Relaxed structures: Fm-3m Ir(111) on P63/mmc Cd(0001)

4 cells of Ir(111) on 3 of Cd(0001), with [1-10] along [1-100]; the film is strained by −4.7% and −4.7% in the plane and +2.5% along its normal. The learned potential PET-MAD placed the film on the substrate, for up to three pairs of terminations. DFT then relaxed up to 6 Å on each side of the interface, with the rest of the substrate held and the rest of the film rigid, and the same atoms of each slab alone.

The interface (Cd15Ir24), relaxed in r2SCAN+rVV10:
39
Lattice="0 5.1631 0 -4.4714 -2.5815 0 0 0 38.4" pbc="T T F"
Cd -2.986 -1.722 6.877
Cd -1.495 0.86 6.877
Cd -0.005 3.441 6.877
Cd -1.493 -0.859 9.69
Cd -2.984 1.722 9.69
Cd -0.003 1.722 9.69
Cd -2.981 -1.721 12.412
Cd -1.49 0.861 12.412
Cd 0 3.442 12.412
Cd -2.99 1.726 15.081
Cd -1.498 -0.86 15.173
Cd -0.005 1.727 15.166
Cd -4.467 0.884 17.801
Cd -1.519 0.874 17.76
Cd -2.992 3.428 17.799
Ir -2.945 1.694 20.11
Ir -2.951 -0.884 20.427
Ir -0.698 0.408 20.36
Ir -0.717 2.971 20.42
Ir -2.186 0.435 22.587
Ir -4.413 1.713 22.585
Ir -2.188 3.007 22.642
Ir -4.425 -0.873 22.662
Ir -3.664 0.437 24.877
Ir -1.432 1.733 24.899
Ir -3.671 3.016 24.899
Ir -1.431 4.314 24.874
Ir -2.93 -0.863 27.152
Ir -0.694 0.428 27.152
Ir -2.93 1.718 27.152
Ir -0.694 3.009 27.152
Ir -4.417 -0.865 29.403
Ir -2.181 0.425 29.403
Ir -4.417 1.716 29.403
Ir -2.181 3.007 29.403
Ir -3.67 0.425 31.635
Ir -1.435 1.716 31.635
Ir -3.67 3.007 31.635
Ir -1.435 4.297 31.635

The strained slab of Fm-3m Ir(111) alone (Ir24), relaxed in r2SCAN+rVV10:
24
Lattice="0 5.1631 0 -4.4714 -2.5815 0 0 0 25.6" pbc="T T F"
Ir -2.985 -0.842 7.17
Ir -0.749 0.449 7.169
Ir -2.985 1.74 7.169
Ir -0.749 3.03 7.17
Ir -2.236 0.458 9.405
Ir 0 1.749 9.406
Ir -2.236 3.039 9.406
Ir 0 4.33 9.405
Ir -3.723 -2.119 11.669
Ir -1.487 -0.828 11.669
Ir -3.723 0.463 11.669
Ir -1.487 1.753 11.669
Ir -2.983 -0.835 13.936
Ir -0.747 0.456 13.936
Ir -2.983 1.747 13.936
Ir -0.747 3.038 13.936
Ir -4.47 -0.837 16.188
Ir -2.234 0.454 16.188
Ir -4.47 1.744 16.188
Ir -2.234 3.035 16.188
Ir -3.723 -2.128 18.42
Ir -1.488 -0.837 18.42
Ir -3.723 0.453 18.42
Ir -1.488 1.744 18.42
